Relaxed structures from a DFT study of these cases:
- the reaction O-H* + MoF6 → O-MoF5* + HF at a full inhibitor layer of (dimethylamino)trimethylsilane (bound by SiMe3(NMe2) + H* → SiC3H9* + C2H7N; 2.7 per nm²), less one molecule per cell, on amorphous Al2O3 with 7.2 OH per nm²
- MoF6 adsorbed on a full inhibitor layer of (dimethylamino)trimethylsilane (bound by SiMe3(NMe2) + H* → SiC3H9* + C2H7N; 2.7 per nm²), less one molecule per cell, on amorphous Al2O3 with 7.2 OH per nm²
- the reaction O-[C3H9Si]* + MoF6 → O-MoF5* + [C3H9Si]F at a full inhibitor layer of (dimethylamino)trimethylsilane (bound by SiMe3(NMe2) + H* → SiC3H9* + C2H7N; 2.7 per nm²), less one molecule per cell, on amorphous Al2O3 with 7.2 OH per nm²
- MoF6 adsorbed on a full inhibitor layer of (dimethylamino)trimethylsilane (bound by SiMe3(NMe2) + H* → SiC3H9* + C2H7N; 2.7 per nm²) on amorphous Al2O3 with 7.2 OH per nm²
- the reaction O-[C3H9Si]* + MoF6 → O-MoF5* + [C3H9Si]F at a full inhibitor layer of (dimethylamino)trimethylsilane (bound by SiMe3(NMe2) + H* → SiC3H9* + C2H7N; 2.7 per nm²) on amorphous Al2O3 with 7.2 OH per nm²
- the reaction MoF6 → MoF5* + F* at a full inhibitor layer of (dimethylamino)trimethylsilane (bound by SiMe3(NMe2) + H* → SiC3H9* + C2H7N; 2.7 per nm²) on amorphous Al2O3 with 7.2 OH per nm²

They can include metastable forms and reference structures, such as a clean host or a free molecule. Learned potentials proposed many of the starting structures, and made any amorphous part.

A slab (Al36C9H38O61Si3), relaxed in r2SCAN+rVV10 with the first 52 atoms held:
147
Lattice="10.3634 0 0 -0.0736 10.699 0 0 0 27.5" pbc="T T F"
H 0.559 4.656 6
H 9.607 0.713 6.199
H 5.632 10.403 6.731
O 0.467 5.129 6.829
O 9.748 10.666 6.761
H 9.216 6.821 7.071
O 5.081 10.394 7.52
H 5.85 3.325 7.611
H 1.074 0.032 7.696
O 8.667 6.339 7.703
O 9.895 2.857 7.856
O 7.309 9.059 7.923
O 7.394 1.112 8.008
O 5.21 2.731 8.013
O 2.407 3.369 8.13
Al 9.449 4.684 8.081
Al 1.776 5.05 8.104
O 2.843 6.349 8.106
Al 8.641 10.293 8.097
O 1.708 0.529 8.281
Al 1.059 2.227 8.485
Al 5.694 1.061 8.626
O 7.882 4.029 8.639
O 9.609 8.793 8.656
Al 8.473 2.212 8.85
Al 5.698 9.097 8.78
Al 8.071 7.672 8.858
O 3.776 9.044 9.201
Al 3.864 3.176 9.336
O 0.419 4.942 9.326
O 9.387 0.712 9.424
Al 3.141 7.388 9.432
O 4.031 1.361 9.509
O 6.329 7.542 9.528
Al 2.936 10.63 9.5
O 5.972 10.427 9.972
Al 6.879 4.149 10.114
O 0.801 2.328 10.245
O 5.134 4.168 10.174
Al 10.305 8.272 10.16
O 1.593 7.613 10.329
O 9.011 7.104 10.36
O 7.605 2.534 10.503
O 2.728 4.054 10.619
Al 0.226 0.58 10.739
O 4.096 6.629 10.674
Al 0.954 4.024 10.781
O 1.936 10.629 10.955
O 7.274 5.504 11.122
Al 5.875 6.843 11.183
O 9.971 9.604 11.252
Al 4.009 4.947 11.604
Al 5.878 10.119 11.639
Al 8.89 5.925 11.7
O 10.065 4.553 11.953
Al 8.003 1.815 12.092
Al 1.998 7.28 12.084
O 9.723 1.308 12.205
O 6.372 8.454 12.19
O 4.382 10.544 12.497
O 6.868 0.551 12.589
O 2.476 5.651 12.566
O 5.24 5.969 12.614
O 0.291 7.45 12.681
Al 2.547 10.396 12.697
O 4.49 3.6 12.807
Al 10.097 9.149 12.902
O 2.754 8.531 13.079
O 7.598 3.115 13.176
O 2.294 1.443 13.299
O 8.63 5.941 13.505
O 0.889 10.239 13.535
Al 0.368 1.224 13.722
Al 3.5 2.551 13.792
Al 6.009 3.344 13.811
Al 9.706 4.353 13.827
Al 7.078 8.524 13.866
Al 5.363 0.241 14.03
O 8.826 8.626 13.966
Al 2.261 5.4 14.304
Al 5.148 6.152 14.316
O 0.211 2.889 14.363
Al 9.967 7.057 14.448
O 5.051 1.913 14.5
O 0.558 5.525 14.538
H 1.619 3.343 14.846
O 2.579 3.714 14.802
O 6.507 7.154 14.783
O 6.608 9.988 14.799
O 9.413 0.843 14.95
O 6.039 4.728 14.93
O 3.511 6.55 14.862
O 3.846 10.025 14.896
Al 2.861 8.331 14.955
Al 7.652 5.638 15.091
O 1.013 8.033 15.207
O 8.643 4.169 15.339
Al 8.022 10.665 15.701
Al 9.23 2.524 15.765
H 3.796 10.233 15.84
O 8.865 6.765 15.937
H 0.918 8.139 16.163
O 7.596 1.621 16.283
H 8.558 7.599 16.34
O 3.045 8.447 16.709
O 8.419 9.499 16.909
H 6.989 1.88 16.978
H 0.74 5.579 17.098
O 10.138 2.581 17.224
H 6.037 7.424 17.207
H 2.154 4.56 17.43
H 5.563 10.284 17.46
H 0.609 0.516 17.561
H 1.232 9.579 17.577
H 4.869 6.181 17.709
C 1.237 4.974 17.861
H 4.083 0.251 18.031
C 5.295 7.157 17.964
Si 3.954 8.462 18.052
C 0.569 10.268 18.104
C 4.754 10.161 18.187
H 8.36 4.897 18.33
Si 0.108 3.599 18.445
Si 9.21 9.614 18.358
H 9.812 7.201 18.496
H 1.528 5.627 18.687
H 5.813 7.051 18.921
H 8.336 1.089 19.074
C 8.875 4.324 19.107
C 9.263 7.913 19.116
H 1.03 10.469 19.074
H 5.181 10.326 19.178
H 8.26 7.506 19.265
H 2.008 7.619 19.356
C 8.373 0.083 19.499
H 1.911 2.232 19.469
H 8.201 3.535 19.452
C 2.915 8.181 19.586
H 7.28 10.45 19.697
C 0.982 2.685 19.823
H 9.047 5 19.948
H 2.607 9.123 20.042
H 9.756 7.945 20.092
H 0.361 1.888 20.239
H 3.475 7.618 20.338
H 8.89 0.155 20.459
H 1.234 3.37 20.636

A slab (Al36C9F6H38MoO61Si3), relaxed in r2SCAN+rVV10 with the first 52 atoms held:
154
Lattice="10.3634 0 0 -0.0736 10.699 0 0 0 27.5" pbc="T T F"
H 0.559 4.656 6
H 9.607 0.713 6.199
H 5.632 10.403 6.731
O 0.467 5.129 6.829
O 9.748 10.666 6.761
H 9.216 6.821 7.071
O 5.081 10.394 7.52
H 5.85 3.325 7.611
H 1.074 0.032 7.696
O 8.667 6.339 7.703
O 9.895 2.857 7.856
O 7.309 9.059 7.923
O 7.394 1.112 8.008
O 5.21 2.731 8.013
O 2.407 3.369 8.13
Al 9.449 4.684 8.081
Al 1.776 5.05 8.104
O 2.843 6.349 8.106
Al 8.641 10.293 8.097
O 1.708 0.529 8.281
Al 1.059 2.227 8.485
Al 5.694 1.061 8.626
O 7.882 4.029 8.639
O 9.609 8.793 8.656
Al 8.473 2.212 8.85
Al 5.698 9.097 8.78
Al 8.071 7.672 8.858
O 3.776 9.044 9.201
Al 3.864 3.176 9.336
O 0.419 4.942 9.326
O 9.387 0.712 9.424
Al 3.141 7.388 9.432
O 4.031 1.361 9.509
O 6.329 7.542 9.528
Al 2.936 10.63 9.5
O 5.972 10.427 9.972
Al 6.879 4.149 10.114
O 0.801 2.328 10.245
O 5.134 4.168 10.174
Al 10.305 8.272 10.16
O 1.593 7.613 10.329
O 9.011 7.104 10.36
O 7.605 2.534 10.503
O 2.728 4.054 10.619
Al 0.226 0.58 10.739
O 4.096 6.629 10.674
Al 0.954 4.024 10.781
O 1.936 10.629 10.955
O 7.274 5.504 11.122
Al 5.875 6.843 11.183
O 9.971 9.604 11.252
Al 4.009 4.947 11.604
Al 8.89 5.939 11.701
Al 5.896 10.129 11.65
O 10.064 4.57 11.956
Al 8.038 1.799 12.093
Al 1.978 7.291 12.085
O 9.76 1.313 12.209
O 6.365 8.442 12.19
O 2.459 5.657 12.549
O 4.394 10.514 12.537
O 6.931 0.523 12.57
O 5.233 5.971 12.618
O 0.258 7.449 12.679
Al 2.543 10.391 12.673
O 4.513 3.593 12.791
Al 10.081 9.166 12.911
O 2.296 1.476 13.137
O 2.739 8.526 13.088
O 7.63 3.068 13.242
O 8.609 5.931 13.519
O 0.906 10.236 13.524
Al 0.436 1.222 13.741
Al 3.492 2.535 13.736
Al 6.006 3.316 13.808
Al 9.693 4.384 13.817
Al 7.048 8.512 13.864
O 8.796 8.637 13.975
Al 5.273 0.189 14.111
O 0.127 2.894 14.337
Al 2.245 5.418 14.278
Al 5.126 6.145 14.319
O 5.024 1.892 14.489
Al 9.94 7.068 14.457
O 0.547 5.537 14.558
O 2.569 3.724 14.72
H 1.636 3.356 14.812
O 6.481 7.149 14.808
O 6.562 9.966 14.814
O 9.345 0.8 14.864
O 6.036 4.714 14.916
O 3.485 6.561 14.856
Al 2.791 8.338 14.984
O 3.775 10.004 14.973
Al 7.63 5.64 15.108
O 0.933 8.085 15.179
O 8.646 4.179 15.401
F 1.651 1.258 15.576
Al 9.106 2.475 15.569
Al 8.007 10.614 15.686
O 8.842 6.767 15.944
H 3.63 10.32 15.883
H 0.832 8.291 16.121
O 7.604 1.601 16.28
H 8.538 7.605 16.337
O 2.837 8.385 16.753
O 8.428 9.517 16.942
H 7 1.885 16.97
O 10.243 2.223 17.069
H 5.189 6.216 17.137
F 3.242 0.934 17.343
Mo 1.443 1.547 17.479
F 2.247 3.213 17.485
F 0.85 10.479 17.469
H 10.27 4.836 17.622
H 3.63 5.525 17.583
H 5.481 9.517 17.685
H 7.58 3.847 17.759
C 4.393 6.249 17.885
H 6.626 7.53 18.14
Si 3.607 7.939 18.109
C 4.795 9.313 18.511
Si 8.295 9.349 18.581
C -0.036 5.121 18.675
H 10.228 6.206 18.719
H 8.199 6.929 18.657
H 4.208 10.216 18.683
C 7.411 4.074 18.814
H 4.817 5.899 18.829
C 7.447 7.702 18.831
H 6.644 0.481 18.858
H 6.817 4.987 18.851
H 0.236 8.519 18.877
H 0.96 4.866 19.047
H 8.303 0.997 19.249
C 7.584 0.177 19.318
F 1.449 1.473 19.301
H 6.817 3.273 19.261
H 5.381 9.128 19.409
C 9.911 9.12 19.469
H 1.778 7.028 19.596
Si 9.032 4.28 19.709
C 2.581 7.762 19.661
H 0.054 10.049 19.729
H 7.068 7.565 19.847
F 9.567 2.784 20.002
H 2.158 8.707 19.998
H 7.388 0.026 20.383
H 3.27 7.417 20.44
H 9.722 8.574 20.399
H 8.493 6.125 21.261
C 8.823 5.09 21.365
H 9.769 5.097 21.913
H 8.087 4.561 21.974

A slab (Al36C6F5H29MoO61Si2), relaxed in r2SCAN+rVV10 with the first 52 atoms held:
140
Lattice="10.3634 0 0 -0.0736 10.699 0 0 0 27.5" pbc="T T F"
H 0.559 4.656 6
H 9.607 0.713 6.199
H 5.632 10.403 6.731
O 0.467 5.129 6.829
O 9.748 10.666 6.761
H 9.216 6.821 7.071
O 5.081 10.394 7.52
H 5.85 3.325 7.611
H 1.074 0.032 7.696
O 8.667 6.339 7.703
O 9.895 2.857 7.856
O 7.309 9.059 7.923
O 7.394 1.112 8.008
O 5.21 2.731 8.013
O 2.407 3.369 8.13
Al 9.449 4.684 8.081
Al 1.776 5.05 8.104
O 2.843 6.349 8.106
Al 8.641 10.293 8.097
O 1.708 0.529 8.281
Al 1.059 2.227 8.485
Al 5.694 1.061 8.626
O 7.882 4.029 8.639
O 9.609 8.793 8.656
Al 8.473 2.212 8.85
Al 5.698 9.097 8.78
Al 8.071 7.672 8.858
O 3.776 9.044 9.201
Al 3.864 3.176 9.336
O 0.419 4.942 9.326
O 9.387 0.712 9.424
Al 3.141 7.388 9.432
O 4.031 1.361 9.509
O 6.329 7.542 9.528
Al 2.936 10.63 9.5
O 5.972 10.427 9.972
Al 6.879 4.149 10.114
O 0.801 2.328 10.245
O 5.134 4.168 10.174
Al 10.305 8.272 10.16
O 1.593 7.613 10.329
O 9.011 7.104 10.36
O 7.605 2.534 10.503
O 2.728 4.054 10.619
Al 0.226 0.58 10.739
O 4.096 6.629 10.674
Al 0.954 4.024 10.781
O 1.936 10.629 10.955
O 7.274 5.504 11.122
Al 5.875 6.843 11.183
O 9.971 9.604 11.252
Al 4.009 4.947 11.604
Al 5.892 10.128 11.647
Al 8.89 5.935 11.703
O 10.067 4.566 11.96
Al 8.032 1.804 12.093
Al 1.983 7.29 12.084
O 9.754 1.313 12.211
O 6.363 8.443 12.186
O 2.457 5.653 12.546
O 4.386 10.527 12.516
O 6.913 0.537 12.567
O 5.236 5.967 12.617
O 0.268 7.452 12.684
Al 2.542 10.395 12.682
O 4.499 3.596 12.799
Al 10.081 9.164 12.909
O 2.749 8.527 13.079
O 2.287 1.475 13.179
O 7.625 3.079 13.23
O 8.618 5.934 13.517
O 0.901 10.235 13.525
Al 0.421 1.218 13.744
Al 3.488 2.539 13.758
Al 6.004 3.325 13.804
Al 9.703 4.384 13.828
Al 7.049 8.509 13.862
O 8.799 8.64 13.974
Al 5.273 0.204 14.084
Al 2.25 5.409 14.276
Al 5.131 6.142 14.32
O 0.135 2.886 14.358
O 5.03 1.902 14.494
Al 9.954 7.074 14.463
O 0.555 5.541 14.56
O 2.575 3.723 14.756
O 3.489 6.552 14.842
O 6.484 7.147 14.804
O 6.546 9.967 14.784
O 9.346 0.796 14.879
H 1.648 3.349 14.868
O 6.038 4.714 14.922
O 3.764 10.043 14.935
Al 2.831 8.343 14.968
Al 7.636 5.646 15.108
O 0.966 8.091 15.191
O 8.646 4.185 15.394
Al 9.101 2.482 15.581
F 1.666 1.193 15.72
Al 7.971 10.631 15.664
O 8.848 6.776 15.934
H 3.649 10.283 15.872
H 0.799 8.371 16.103
O 7.562 1.628 16.219
H 8.551 7.602 16.356
O 3.054 8.423 16.715
H 6.844 1.938 16.772
O 8.307 9.53 16.943
O 10.182 2.198 17.094
H 3.429 5.2 17.273
H 0.726 6.26 17.415
F 3.096 0.769 17.648
Mo 1.34 1.481 17.599
F 2.208 3.112 17.593
H 4.88 6.118 17.676
F 0.679 10.427 17.653
H 6.5 7.346 17.887
H 5.468 10.403 17.915
C 3.847 5.926 17.973
Si 2.826 7.499 18.039
C 1.031 6.967 18.192
H 0.34 7.816 18.162
Si 7.708 9.398 18.477
H 6.636 0.893 18.663
H 8.05 6.947 18.651
C 7.189 7.62 18.69
C 6.242 10.547 18.676
H 3.875 5.441 18.953
H 0.876 6.47 19.155
F 1.161 1.555 19.421
H 6.674 7.448 19.638
C 3.282 8.474 19.562
H 4.354 8.669 19.597
H 2.77 9.439 19.582
H 5.758 10.393 19.644
H 9.303 0.218 19.724
H 9.878 9.278 19.712
C 8.958 9.861 19.778
H 3.013 7.927 20.47
H 8.524 9.688 20.767

A slab (Al36C6F6H30MoO61Si2), relaxed in r2SCAN+rVV10 with the first 52 atoms held:
142
Lattice="10.3634 0 0 -0.0736 10.699 0 0 0 27.5" pbc="T T F"
H 0.559 4.656 6
H 9.607 0.713 6.199
H 5.632 10.403 6.731
O 0.467 5.129 6.829
O 9.748 10.666 6.761
H 9.216 6.821 7.071
O 5.081 10.394 7.52
H 5.85 3.325 7.611
H 1.074 0.032 7.696
O 8.667 6.339 7.703
O 9.895 2.857 7.856
O 7.309 9.059 7.923
O 7.394 1.112 8.008
O 5.21 2.731 8.013
O 2.407 3.369 8.13
Al 9.449 4.684 8.081
Al 1.776 5.05 8.104
O 2.843 6.349 8.106
Al 8.641 10.293 8.097
O 1.708 0.529 8.281
Al 1.059 2.227 8.485
Al 5.694 1.061 8.626
O 7.882 4.029 8.639
O 9.609 8.793 8.656
Al 8.473 2.212 8.85
Al 5.698 9.097 8.78
Al 8.071 7.672 8.858
O 3.776 9.044 9.201
Al 3.864 3.176 9.336
O 0.419 4.942 9.326
O 9.387 0.712 9.424
Al 3.141 7.388 9.432
O 4.031 1.361 9.509
O 6.329 7.542 9.528
Al 2.936 10.63 9.5
O 5.972 10.427 9.972
Al 6.879 4.149 10.114
O 0.801 2.328 10.245
O 5.134 4.168 10.174
Al 10.305 8.272 10.16
O 1.593 7.613 10.329
O 9.011 7.104 10.36
O 7.605 2.534 10.503
O 2.728 4.054 10.619
Al 0.226 0.58 10.739
O 4.096 6.629 10.674
Al 0.954 4.024 10.781
O 1.936 10.629 10.955
O 7.274 5.504 11.122
Al 5.875 6.843 11.183
O 9.971 9.604 11.252
Al 4.009 4.947 11.604
Al 5.886 10.121 11.643
Al 8.889 5.931 11.72
O 10.063 4.553 11.959
Al 8.018 1.816 12.088
Al 1.991 7.279 12.078
O 9.734 1.31 12.205
O 6.372 8.45 12.201
O 4.384 10.543 12.498
O 6.872 0.565 12.579
O 2.475 5.652 12.556
O 5.233 5.976 12.615
O 0.28 7.436 12.673
Al 2.549 10.393 12.687
O 4.507 3.588 12.784
Al 10.095 9.14 12.903
O 2.755 8.527 13.067
O 7.643 3.119 13.186
O 2.299 1.438 13.298
O 8.616 5.927 13.537
O 0.894 10.232 13.524
Al 0.38 1.218 13.718
Al 3.514 2.546 13.776
Al 6.029 3.334 13.783
Al 9.669 4.344 13.838
Al 7.071 8.501 13.885
Al 5.356 0.232 14.038
O 8.822 8.621 13.97
Al 2.255 5.396 14.284
Al 5.152 6.146 14.317
O 0.21 2.884 14.372
O 5.065 1.915 14.49
O 0.557 5.514 14.543
Al 9.962 7.041 14.453
H 1.602 3.335 14.782
O 2.57 3.709 14.764
O 6.495 7.149 14.832
O 6.615 9.989 14.785
O 6.04 4.71 14.893
O 3.502 6.543 14.866
Al 2.868 8.337 14.938
O 3.872 10.014 14.905
O 9.439 0.819 14.95
Al 7.642 5.627 15.208
O 1.01 8.044 15.187
O 8.655 4.153 15.393
Al 8.029 10.654 15.682
Al 9.252 2.5 15.779
H 3.888 10.102 15.874
O 8.899 6.784 15.952
H 0.838 8.358 16.084
O 7.631 1.607 16.281
H 8.577 7.627 16.326
O 3.117 8.577 16.684
H 3.044 2.465 16.925
O 8.391 9.473 16.89
H 7.013 1.897 16.954
H 1.624 5.126 17.062
O 10.177 2.476 17.241
F 4.333 4.789 17.174
F 6.825 5.556 17.265
H 2.988 7.859 17.303
H 2.429 1.04 17.788
C 2.596 2.118 17.858
H 0.77 10.133 17.948
C 1.21 4.866 18.039
F 6.099 3.205 18.144
H 0.246 5.376 18.123
Si 0.976 3.012 18.226
H 0.656 8.409 18.331
Mo 5.563 4.933 18.513
Si 8.8 9.492 18.482
C 0.296 9.405 18.61
H 3.312 2.287 18.668
H 1.877 5.261 18.812
F 5.012 6.651 18.797
H 8.415 7.068 18.789
H 8.633 1.227 18.857
H 7.109 0.377 19.189
C 8.196 0.329 19.299
H 6.98 8.007 19.251
C 8.071 7.976 19.293
H 0.655 9.596 19.625
F 4.37 4.32 19.747
F 6.852 5.068 19.798
C 0.53 2.659 20.007
H 0.467 1.585 20.198
H 9.928 3.101 20.27
H 8.368 7.906 20.342
H 8.418 0.339 20.369
H 1.284 3.075 20.681

A slab (Al36C6F6H30MoO61Si2), relaxed in r2SCAN+rVV10 with the first 52 atoms held:
142
Lattice="10.3634 0 0 -0.0736 10.699 0 0 0 27.5" pbc="T T F"
H 0.559 4.656 6
H 9.607 0.713 6.199
H 5.632 10.403 6.731
O 0.467 5.129 6.829
O 9.748 10.666 6.761
H 9.216 6.821 7.071
O 5.081 10.394 7.52
H 5.85 3.325 7.611
H 1.074 0.032 7.696
O 8.667 6.339 7.703
O 9.895 2.857 7.856
O 7.309 9.059 7.923
O 7.394 1.112 8.008
O 5.21 2.731 8.013
O 2.407 3.369 8.13
Al 9.449 4.684 8.081
Al 1.776 5.05 8.104
O 2.843 6.349 8.106
Al 8.641 10.293 8.097
O 1.708 0.529 8.281
Al 1.059 2.227 8.485
Al 5.694 1.061 8.626
O 7.882 4.029 8.639
O 9.609 8.793 8.656
Al 8.473 2.212 8.85
Al 5.698 9.097 8.78
Al 8.071 7.672 8.858
O 3.776 9.044 9.201
Al 3.864 3.176 9.336
O 0.419 4.942 9.326
O 9.387 0.712 9.424
Al 3.141 7.388 9.432
O 4.031 1.361 9.509
O 6.329 7.542 9.528
Al 2.936 10.63 9.5
O 5.972 10.427 9.972
Al 6.879 4.149 10.114
O 0.801 2.328 10.245
O 5.134 4.168 10.174
Al 10.305 8.272 10.16
O 1.593 7.613 10.329
O 9.011 7.104 10.36
O 7.605 2.534 10.503
O 2.728 4.054 10.619
Al 0.226 0.58 10.739
O 4.096 6.629 10.674
Al 0.954 4.024 10.781
O 1.936 10.629 10.955
O 7.274 5.504 11.122
Al 5.875 6.843 11.183
O 9.971 9.604 11.252
Al 4.009 4.947 11.604
Al 5.884 10.118 11.642
Al 8.89 5.932 11.716
O 10.063 4.554 11.956
Al 8.016 1.813 12.088
Al 1.992 7.275 12.08
O 9.734 1.309 12.204
O 6.374 8.451 12.204
O 4.385 10.543 12.498
O 6.874 0.558 12.58
O 2.48 5.651 12.566
O 5.233 5.979 12.615
O 0.281 7.435 12.67
Al 2.551 10.394 12.687
O 4.502 3.59 12.787
Al 10.098 9.139 12.903
O 2.754 8.526 13.068
O 7.635 3.115 13.181
O 2.303 1.436 13.299
O 8.617 5.929 13.53
O 0.894 10.234 13.526
Al 0.381 1.221 13.718
Al 3.515 2.545 13.783
Al 6.026 3.335 13.781
Al 9.679 4.343 13.832
Al 7.077 8.51 13.888
Al 5.366 0.233 14.036
O 8.827 8.617 13.97
Al 2.258 5.393 14.299
Al 5.153 6.155 14.315
O 0.216 2.886 14.366
Al 9.962 7.042 14.45
O 5.069 1.913 14.486
O 0.556 5.516 14.539
H 1.61 3.333 14.803
O 2.577 3.705 14.777
O 6.499 7.154 14.832
O 6.63 10 14.795
O 6.045 4.72 14.881
O 3.508 6.541 14.881
Al 2.866 8.337 14.938
O 3.896 10.001 14.903
O 9.437 0.832 14.953
Al 7.646 5.625 15.179
O 1.008 8.04 15.184
O 8.654 4.153 15.376
Al 8.041 10.661 15.7
Al 9.262 2.51 15.782
H 3.924 10.061 15.874
O 8.894 6.771 15.953
H 0.848 8.349 16.086
O 7.646 1.606 16.33
H 8.571 7.617 16.318
O 3.094 8.593 16.683
O 8.423 9.466 16.884
H 7.133 1.853 17.101
F 4.602 3.941 17.093
O 10.194 2.551 17.234
H 2.264 4.606 17.175
H 0.753 5.531 17.239
F 6.803 5.399 17.329
H 3.03 7.858 17.292
C 1.43 4.895 17.817
H 0.869 9.755 18.121
F 4.586 6.266 18.262
H 0.492 8.03 18.269
Si 0.484 3.398 18.446
Mo 5.504 4.701 18.488
Si 8.794 9.382 18.482
F 6.495 3.146 18.58
H 1.827 5.478 18.656
H 8.137 7.025 18.733
C 0.255 9.026 18.657
H 8.898 1.122 18.847
H 2.437 1.899 18.754
H 8.876 4.743 19.03
H 6.753 8.094 19.032
C 7.824 7.959 19.206
C 8.408 0.276 19.335
H 7.327 0.443 19.309
C 1.625 2.255 19.395
F 4.24 4.081 19.644
C 9.521 4.059 19.589
H 1.069 1.38 19.74
H 0.571 9.039 19.703
F 6.433 5.358 19.914
H 8.896 3.268 20.01
H 2.067 2.742 20.266
H 7.986 7.857 20.281
H 8.711 0.267 20.385
H 9.953 4.626 20.419

A slab (Al36C6F6H30MoO61Si2), relaxed in r2SCAN+rVV10 with the first 52 atoms held:
142
Lattice="10.3634 0 0 -0.0736 10.699 0 0 0 27.5" pbc="T T F"
H 0.559 4.656 6
H 9.607 0.713 6.199
H 5.632 10.403 6.731
O 0.467 5.129 6.829
O 9.748 10.666 6.761
H 9.216 6.821 7.071
O 5.081 10.394 7.52
H 5.85 3.325 7.611
H 1.074 0.032 7.696
O 8.667 6.339 7.703
O 9.895 2.857 7.856
O 7.309 9.059 7.923
O 7.394 1.112 8.008
O 5.21 2.731 8.013
O 2.407 3.369 8.13
Al 9.449 4.684 8.081
Al 1.776 5.05 8.104
O 2.843 6.349 8.106
Al 8.641 10.293 8.097
O 1.708 0.529 8.281
Al 1.059 2.227 8.485
Al 5.694 1.061 8.626
O 7.882 4.029 8.639
O 9.609 8.793 8.656
Al 8.473 2.212 8.85
Al 5.698 9.097 8.78
Al 8.071 7.672 8.858
O 3.776 9.044 9.201
Al 3.864 3.176 9.336
O 0.419 4.942 9.326
O 9.387 0.712 9.424
Al 3.141 7.388 9.432
O 4.031 1.361 9.509
O 6.329 7.542 9.528
Al 2.936 10.63 9.5
O 5.972 10.427 9.972
Al 6.879 4.149 10.114
O 0.801 2.328 10.245
O 5.134 4.168 10.174
Al 10.305 8.272 10.16
O 1.593 7.613 10.329
O 9.011 7.104 10.36
O 7.605 2.534 10.503
O 2.728 4.054 10.619
Al 0.226 0.58 10.739
O 4.096 6.629 10.674
Al 0.954 4.024 10.781
O 1.936 10.629 10.955
O 7.274 5.504 11.122
Al 5.875 6.843 11.183
O 9.971 9.604 11.252
Al 4.009 4.947 11.604
Al 5.881 10.117 11.644
Al 8.888 5.929 11.707
O 10.073 4.565 11.957
Al 8.004 1.814 12.095
Al 1.994 7.273 12.075
O 9.731 1.316 12.194
O 6.385 8.456 12.197
O 4.388 10.535 12.53
O 6.877 0.541 12.591
O 2.473 5.645 12.555
O 5.228 5.98 12.624
O 0.299 7.455 12.683
Al 2.547 10.407 12.675
O 4.494 3.598 12.813
Al 10.108 9.152 12.898
O 2.751 8.54 13.05
O 7.59 3.111 13.171
O 2.31 1.439 13.296
O 8.64 5.95 13.512
O 0.896 10.249 13.535
Al 0.38 1.248 13.706
Al 3.512 2.545 13.804
Al 6.011 3.337 13.819
Al 9.727 4.381 13.836
Al 7.095 8.524 13.881
O 8.847 8.63 13.972
Al 5.389 0.219 14.054
O 0.251 2.919 14.341
Al 2.27 5.381 14.287
Al 5.154 6.154 14.337
O 5.054 1.891 14.503
O 0.581 5.571 14.55
Al 9.968 7.081 14.47
H 1.616 3.34 14.831
O 2.588 3.712 14.8
O 3.486 6.577 14.835
O 6.513 7.156 14.785
O 6.652 9.994 14.822
O 9.418 0.886 14.905
O 6.045 4.725 14.927
Al 2.871 8.335 14.89
O 3.896 9.892 14.973
Al 7.654 5.639 15.109
O 1.03 8.111 15.245
O 8.66 4.169 15.331
Al 8.086 10.665 15.712
Al 9.256 2.531 15.774
O 8.871 6.763 15.938
H 0.687 8.752 15.887
H 4.032 10.074 15.927
O 7.65 1.602 16.333
H 8.588 7.584 16.385
O 3.107 8.219 16.832
O 8.739 9.511 16.81
H 7.11 1.822 17.095
H 0.669 5.602 17.055
H 2.601 7.43 17.088
O 10.219 2.581 17.193
F 4.946 6.582 17.31
H 2.153 4.7 17.474
F 4.587 9.969 17.45
F 6.345 8.479 17.583
H 0.854 0.428 17.827
C 1.187 5.055 17.847
H 1.341 9.438 17.857
Mo 4.626 8.209 18.238
H 8.33 4.852 18.254
C 0.689 10.168 18.344
Si 0.121 3.621 18.422
Si 9.276 9.598 18.379
H 9.746 7.174 18.541
H 1.386 5.735 18.678
H 8.488 1.135 18.992
C 8.847 4.29 19.038
F 3.278 7.134 18.979
C 9.186 7.902 19.132
H 8.16 7.541 19.226
H 7.162 10.595 19.23
C 8.302 0.115 19.334
H 8.184 3.488 19.373
H 1.085 10.297 19.355
H 1.943 2.306 19.48
F 5.629 7.437 19.588
F 4.107 9.303 19.629
C 0.998 2.743 19.814
H 8.98 4.97 19.882
H 9.629 7.915 20.132
H 0.388 1.937 20.228
H 8.538 0.08 20.4
H 1.224 3.44 20.625
